Relaxed structures from a DFT study of these cases:
- the reaction Hf* + F* + C2H6(g) → Hf(C2H5)* + HF(g) at a top Hf atom (originally bonded to 6 F) on HfF4(100)
- the reaction Hf(C2H5)* + 3 F* → Hf vacancy + HfF3(C2H5)(g) at a top Hf atom (originally bonded to 6 F) on HfF4(100)
- the reaction Hf* + 4 F* → Hf vacancy + HfF4(g) at a top Hf atom (originally bonded to 6 F) on HfF4(100)
- the reaction Hf* + 4 F* + C2H6(g) → Hf vacancy + HfF3(C2H5)(g) + HF(g) at a top Hf atom (originally bonded to 6 F) on HfF4(100)
- the etch reaction HfF4(s) + C2H6(g) → HfF3(C2H5)(g) + HF(g) of bulk HfF4 (C2/c)
- the reaction Hf* + F* + Zn(C2H5)2(g) → Hf(C2H5)* + ZnF(C2H5)(g) at a top Hf atom (originally bonded to 6 F) on HfF4(100)
- the reaction Hf* + 4 F* + Zn(C2H5)2(g) → Hf vacancy + HfF3(C2H5)(g) + ZnF(C2H5)(g) at a top Hf atom (originally bonded to 6 F) on HfF4(100)
- a top Hf atom (originally bonded to 6 F) carrying 1 C2H5 (the surface has 1 F fewer) on HfF4(100)

They can include metastable forms and reference structures, such as a clean host or a free molecule. Learned potentials proposed many of the starting structures, and made any amorphous part.

A slab (C2F127H5Hf32), relaxed in r2SCAN+rVV10 with the first 54 atoms held:
166
Lattice="12.5099 0 0 -3.1301 12.1119 0 0 0 32.5" pbc="T T F"
F 6.862 3.337 6
F -0.847 4.198 6.009
F -0.958 9.393 6
F 3.844 10.254 6.009
F 12.185 1.041 6.611
F 3.534 3.062 6.595
F 4.365 7.097 6.611
F 8.224 9.118 6.595
F 9.27 5.714 6.898
F 1.45 11.769 6.898
F 7.005 0.626 7.086
F -0.815 6.682 7.086
F 9.272 3.13 7.294
F 1.452 9.186 7.294
Hf 7.364 2.529 7.61
Hf 10.753 4.718 7.566
Hf -0.456 8.585 7.61
Hf 2.933 10.774 7.566
F 1.586 2.205 8.095
F 6.276 8.261 8.095
F 4.196 5.037 8.199
F 8.885 11.093 8.199
F 5.468 2.561 8.308
F 10.158 8.617 8.308
F 11.482 2.902 8.389
F 3.661 8.958 8.389
Hf -0.117 1.059 8.47
Hf 3.429 3.119 8.461
Hf 4.573 7.115 8.47
Hf 8.118 9.175 8.461
F 7.421 4.031 8.985
F -0.319 5.206 9.028
F -0.399 10.087 8.985
F 4.371 11.262 9.028
F 1.973 4.347 9.243
F 6.662 10.404 9.243
F 10.512 0.708 9.254
F 3.602 1.217 9.28
F 8.157 1.512 9.276
F 6.129 6.044 9.302
F 2.691 6.764 9.254
F 8.292 7.274 9.28
F 0.337 7.568 9.277
F -1.691 12.1 9.302
F 9.638 5.04 9.384
F 1.818 11.096 9.384
F 0.243 1.979 10.409
F 4.248 3.604 10.396
Hf 7.881 5.522 10.368
Hf 1.084 5.927 10.354
F 4.932 8.034 10.41
F 8.938 9.661 10.396
Hf 0.06 11.578 10.368
Hf 5.774 11.983 10.354
F 7.158 0.324 11.418
F 8.667 3.9 11.442
F 6.289 4.599 11.421
F 2.779 5.398 11.411
F -0.668 6.357 11.402
F -1.535 10.653 11.408
F 7.467 11.456 11.414
F 4.671 0.399 11.496
F 2.289 0.918 11.521
F 9.428 1.506 11.528
F 0.61 4.203 11.453
F 9.347 6.444 11.508
F 6.977 6.977 11.526
F 1.624 7.57 11.515
F 0.842 9.983 11.478
F 5.297 10.261 11.456
F 0.005 0.387 12.341
Hf 0.915 2.272 12.333
Hf 4.385 4.428 12.312
F 4.686 6.449 12.34
Hf 5.602 8.326 12.336
Hf 9.075 10.484 12.307
F 2.785 3.078 12.357
F 7.469 9.14 12.368
F 11.422 2.566 12.715
F 3.604 8.635 12.711
F 9.853 8.629 12.725
F 5.17 2.575 12.757
Hf 5.957 0.708 13.115
Hf 9.429 2.876 13.122
F 10.355 4.753 13.055
Hf 10.657 6.773 13.104
F -0.27 8.131 13.05
Hf 1.611 8.923 13.134
F 2.503 10.812 13.09
F 7.551 2.071 13.159
F 0.894 3.615 13.93
F 8.094 4.255 13.931
F 5.673 4.785 13.942
F -0.217 5.796 13.942
F 5.59 9.658 13.945
F -2.11 10.813 13.916
F 4.489 11.82 13.908
F 3.984 0.504 13.953
F 9.748 0.987 14.03
F 1.596 1.225 14.033
F 3.16 4.905 13.952
F 8.744 6.606 14.016
F 1.898 7.052 14.023
F 6.277 7.26 14.049
F 7.871 10.971 13.971
F 0.268 10.198 14.074
F 10.144 3.216 15.048
F -1.695 7.545 15.023
F 6.034 1.345 15.063
Hf 1.432 5.266 15.075
Hf 7.17 5.687 15.088
F 2.399 9.26 15.058
Hf 6.118 11.328 15.065
Hf -0.672 11.747 15.085
F 6.812 3.806 16.045
F 7.028 9.751 16.043
F 8.298 0.775 16.131
F 2.306 3.679 16.068
F -0.183 4.424 16.142
F -2.455 12.099 16.131
F 8.876 5.195 16.225
F 0.513 6.81 16.196
F -1.086 10.017 16.236
F 4.525 10.482 16.175
F 1.102 11.303 16.187
F 5.516 5.861 16.347
F 2.838 6.089 16.328
F 7.555 7.267 16.349
F 2.826 1.176 16.408
F 10.568 0.028 16.463
Hf 6.877 2.001 16.981
Hf 10.458 4.112 16.987
Hf -0.933 8.072 16.964
Hf 2.632 10.197 16.98
F 11.519 2.289 17.128
F 4.87 2.472 17.078
F 9.581 8.486 17.079
F 3.629 8.361 17.239
F 0.962 8.977 17.218
F 8.811 2.877 17.292
F 10.866 6.134 17.307
F 6.203 0.076 17.395
Hf 12.019 0.455 17.826
Hf 2.9 2.677 17.874
Hf 4.205 6.53 17.854
Hf 7.625 8.769 17.855
F 8.858 10.581 18.132
F 3.941 4.531 18.163
F 5.965 7.501 18.228
F 1.283 1.218 18.361
F 1.486 3.783 18.544
H 2.077 6.649 18.46
F 6.378 10.047 18.545
F 6.838 2.249 18.838
F -0.905 8.185 18.839
F 10.585 4.057 18.854
F 2.631 10.111 18.861
F 11.123 0.752 19.443
F 8.336 8.009 19.425
F 3.639 1.966 19.45
C 2.275 6.754 19.569
H 1.746 7.676 19.805
C 3.756 6.788 19.94
H 1.747 5.892 19.97
H 4.071 7.768 20.303
H 4.038 6.021 20.657

A slab (C2F127H5Hf32), relaxed in r2SCAN+rVV10 with the first 54 atoms held:
166
Lattice="12.5099 0 0 -3.1301 12.1119 0 0 0 32.5" pbc="T T F"
F 6.862 3.337 6
F -0.847 4.198 6.009
F -0.958 9.393 6
F 3.844 10.254 6.009
F 12.185 1.041 6.611
F 3.534 3.062 6.595
F 4.365 7.097 6.611
F 8.224 9.118 6.595
F 9.27 5.714 6.898
F 1.45 11.769 6.898
F 7.005 0.626 7.086
F -0.815 6.682 7.086
F 9.272 3.13 7.294
F 1.452 9.186 7.294
Hf 7.364 2.529 7.61
Hf 10.753 4.718 7.566
Hf -0.456 8.585 7.61
Hf 2.933 10.774 7.566
F 1.586 2.205 8.095
F 6.276 8.261 8.095
F 4.196 5.037 8.199
F 8.885 11.093 8.199
F 5.468 2.561 8.308
F 10.158 8.617 8.308
F 11.482 2.902 8.389
F 3.661 8.958 8.389
Hf -0.117 1.059 8.47
Hf 3.429 3.119 8.461
Hf 4.573 7.115 8.47
Hf 8.118 9.175 8.461
F 7.421 4.031 8.985
F -0.319 5.206 9.028
F -0.399 10.087 8.985
F 4.371 11.262 9.028
F 1.973 4.347 9.243
F 6.662 10.404 9.243
F 10.512 0.708 9.254
F 3.602 1.217 9.28
F 8.157 1.512 9.276
F 6.129 6.044 9.302
F 2.691 6.764 9.254
F 8.292 7.274 9.28
F 0.337 7.568 9.277
F -1.691 12.1 9.302
F 9.638 5.04 9.384
F 1.818 11.096 9.384
F 0.243 1.979 10.409
F 4.248 3.604 10.396
Hf 7.881 5.522 10.368
Hf 1.084 5.927 10.354
F 4.932 8.034 10.41
F 8.938 9.661 10.396
Hf 0.06 11.578 10.368
Hf 5.774 11.983 10.354
F 7.158 0.317 11.414
F 8.666 3.902 11.446
F 6.286 4.6 11.414
F 2.776 5.397 11.416
F -0.667 6.364 11.4
F -1.534 10.658 11.409
F 7.466 11.455 11.414
F 4.67 0.394 11.496
F 2.291 0.927 11.519
F 9.434 1.506 11.525
F 0.608 4.203 11.451
F 9.35 6.446 11.502
F 6.977 6.977 11.525
F 1.62 7.567 11.525
F 0.843 9.979 11.48
F 5.299 10.259 11.457
F 0.004 0.389 12.337
Hf 0.915 2.275 12.332
Hf 4.386 4.429 12.314
F 4.686 6.449 12.34
Hf 5.603 8.326 12.335
Hf 9.073 10.485 12.308
F 2.786 3.085 12.374
F 7.471 9.139 12.371
F 5.171 2.573 12.745
F 11.426 2.566 12.716
F 3.603 8.635 12.713
F 9.86 8.63 12.717
Hf 5.959 0.709 13.111
F 7.554 2.067 13.136
Hf 9.433 2.871 13.123
F 10.352 4.754 13.053
Hf 10.655 6.772 13.101
F -0.265 8.127 13.074
Hf 1.612 8.925 13.141
F 2.504 10.812 13.095
F 0.896 3.624 13.93
F 8.1 4.234 13.946
F 5.69 4.775 13.924
F -0.212 5.79 13.929
F 5.585 9.653 13.947
F -2.117 10.816 13.914
F 4.488 11.817 13.912
F 3.987 0.516 13.958
F 9.742 0.987 14.035
F 1.588 1.228 14.031
F 3.175 4.924 13.976
F 8.73 6.603 13.996
F 1.916 7.05 14.036
F 6.279 7.263 14.046
F 7.864 10.969 13.974
F 0.268 10.213 14.063
F 6.058 1.361 15.047
F 10.163 3.22 15.044
F -1.725 7.529 15.019
Hf 1.426 5.274 15.078
Hf 7.175 5.684 15.079
F 2.389 9.256 15.071
Hf 6.111 11.319 15.073
Hf -0.677 11.754 15.081
F 7.015 9.738 16.049
F 8.306 0.761 16.14
F 2.314 3.69 16.051
F 6.807 3.821 16.063
F -2.459 12.089 16.137
F -0.174 4.432 16.153
F 8.886 5.202 16.212
F 0.479 6.829 16.152
F -1.092 10.015 16.214
F 4.513 10.452 16.188
F 1.091 11.313 16.188
F 5.497 5.867 16.279
F 2.803 1.183 16.4
F 7.536 7.251 16.375
F 10.572 0.016 16.463
F 2.756 6.117 16.456
Hf 6.887 2.003 16.975
F 4.876 2.408 17.045
Hf 10.461 4.117 16.985
Hf -0.949 8.079 16.959
F 9.56 8.504 17.047
Hf 2.605 10.21 16.996
F 11.515 2.288 17.117
F 0.942 8.975 17.216
F 8.817 2.879 17.276
F 10.863 6.14 17.318
F 6.219 0.083 17.371
F 3.554 8.369 17.382
Hf 12.019 0.462 17.827
Hf 4.216 6.525 17.834
Hf 2.926 2.692 17.862
Hf 7.629 8.767 17.858
F 4.047 4.491 18.042
F 8.839 10.581 18.144
F 5.942 7.47 18.259
F 1.265 1.266 18.355
F 1.568 3.854 18.546
F 6.357 10.013 18.559
F 6.836 2.271 18.83
F -0.964 8.232 18.828
F 10.582 4.048 18.85
F 2.493 10.237 18.87
F 11.101 0.754 19.432
F 3.654 1.964 19.433
F 8.333 7.972 19.412
C 3.696 6.462 19.929
H 2.71 5.976 20.008
H 4.392 5.739 20.381
H 2.92 8.454 20.38
H 4.663 8.327 20.555
C 3.722 7.789 20.698
H 3.605 7.626 21.772

A slab (C2F127H5Hf32), relaxed in r2SCAN+rVV10 with the first 54 atoms held:
166
Lattice="12.5099 0 0 -3.1301 12.1119 0 0 0 32.5" pbc="T T F"
F 6.862 3.337 6
F -0.847 4.198 6.009
F -0.958 9.393 6
F 3.844 10.254 6.009
F 12.185 1.041 6.611
F 3.534 3.062 6.595
F 4.365 7.097 6.611
F 8.224 9.118 6.595
F 9.27 5.714 6.898
F 1.45 11.769 6.898
F 7.005 0.626 7.086
F -0.815 6.682 7.086
F 9.272 3.13 7.294
F 1.452 9.186 7.294
Hf 7.364 2.529 7.61
Hf 10.753 4.718 7.566
Hf -0.456 8.585 7.61
Hf 2.933 10.774 7.566
F 1.586 2.205 8.095
F 6.276 8.261 8.095
F 4.196 5.037 8.199
F 8.885 11.093 8.199
F 5.468 2.561 8.308
F 10.158 8.617 8.308
F 11.482 2.902 8.389
F 3.661 8.958 8.389
Hf -0.117 1.059 8.47
Hf 3.429 3.119 8.461
Hf 4.573 7.115 8.47
Hf 8.118 9.175 8.461
F 7.421 4.031 8.985
F -0.319 5.206 9.028
F -0.399 10.087 8.985
F 4.371 11.262 9.028
F 1.973 4.347 9.243
F 6.662 10.404 9.243
F 10.512 0.708 9.254
F 3.602 1.217 9.28
F 8.157 1.512 9.276
F 6.129 6.044 9.302
F 2.691 6.764 9.254
F 8.292 7.274 9.28
F 0.337 7.568 9.277
F -1.691 12.1 9.302
F 9.638 5.04 9.384
F 1.818 11.096 9.384
F 0.243 1.979 10.409
F 4.248 3.604 10.396
Hf 7.881 5.522 10.368
Hf 1.084 5.927 10.354
F 4.932 8.034 10.41
F 8.938 9.661 10.396
Hf 0.06 11.578 10.368
Hf 5.774 11.983 10.354
F 7.132 0.337 11.37
F 8.67 3.901 11.435
F 0.604 4.206 11.443
F 6.294 4.6 11.426
F 2.78 5.402 11.407
F -0.66 6.381 11.42
F 0.877 9.979 11.446
F -1.531 10.633 11.416
F 7.457 11.449 11.436
F 4.655 0.39 11.512
F 2.275 0.89 11.541
F 9.425 1.505 11.521
F 9.346 6.442 11.519
F 6.971 6.976 11.521
F 1.623 7.58 11.499
F 5.29 10.261 11.465
F -0.01 0.382 12.35
Hf 0.911 2.27 12.338
F 2.78 3.06 12.316
Hf 4.379 4.425 12.302
F 4.684 6.449 12.347
Hf 5.603 8.324 12.336
Hf 9.081 10.476 12.313
F 7.473 9.132 12.352
F 11.417 2.571 12.689
F 3.614 8.649 12.741
F 5.172 2.582 12.752
F 9.852 8.625 12.759
F 10.361 4.752 13.044
Hf 5.964 0.716 13.095
F 7.551 2.093 13.115
Hf 9.433 2.888 13.105
Hf 10.665 6.766 13.129
F -0.272 8.145 13.11
Hf 1.605 8.922 13.121
F 2.534 10.821 13.144
F 4.587 11.854 13.751
F 0.885 3.617 13.907
F 8.089 4.242 13.943
F 3.174 4.839 13.93
F 1.922 7.007 13.95
F 0.251 10.327 13.897
F -2.146 10.824 13.941
F 4.006 0.587 13.993
F 9.782 1.017 14.011
F 5.668 4.783 13.95
F -0.216 5.802 13.961
F 8.749 6.579 14.027
F 6.299 7.251 14.04
F 5.639 9.634 13.976
F 7.86 10.905 14.017
F 1.562 1.21 14.067
F 6.129 1.296 15.043
F 10.145 3.245 15.041
Hf 6.092 11.376 15.01
Hf 1.475 5.266 15.084
Hf 7.148 5.663 15.08
F -1.697 7.492 15.075
F 2.184 9.199 15.07
Hf -0.641 11.743 15.076
F 4.369 10.574 15.95
F 2.235 3.606 16.035
F 6.777 3.806 16.058
F -0.198 4.481 16.143
F -0.952 9.891 16.085
F 8.34 0.757 16.16
F 2.929 6.004 16.237
F 0.601 6.842 16.205
F 1.11 11.286 16.177
F 10.671 0.107 16.297
F 8.837 5.214 16.266
F 7.651 7.339 16.282
F 6.77 9.913 16.345
F -2.397 11.885 16.275
F 2.777 1.151 16.435
F 5.599 5.999 16.389
Hf 6.871 1.985 16.995
F 4.878 2.391 17.02
Hf 10.453 4.142 16.975
Hf -0.835 8.052 16.979
F 3.688 8.385 17.013
F 9.635 8.61 17.035
Hf 2.65 10.141 16.99
F 11.562 2.331 17.092
F 8.818 2.876 17.266
F 10.859 6.165 17.331
F 6.221 0.065 17.415
F 0.979 8.997 17.405
Hf 7.751 8.718 17.732
Hf 11.992 0.513 17.784
Hf 2.913 2.706 17.862
F 3.952 4.484 18
Hf 4.229 6.554 17.974
F 5.883 8.089 18.089
F 8.464 10.606 18.218
F 1.218 1.21 18.401
F 1.483 3.756 18.558
F 6.837 2.283 18.843
F 10.575 4.048 18.838
F -1.05 8.272 18.83
F 2.945 10.074 18.846
F 2.586 6.827 18.856
F 10.95 0.778 19.323
F 3.641 1.873 19.387
F 8.24 8.013 19.395
H 6.357 5.988 19.691
C 5.277 6.124 19.852
H 4.973 4.024 20.339
H 5.202 7.093 20.376
C 4.735 5.008 20.746
H 3.648 5.068 20.851
H 5.16 5.046 21.753
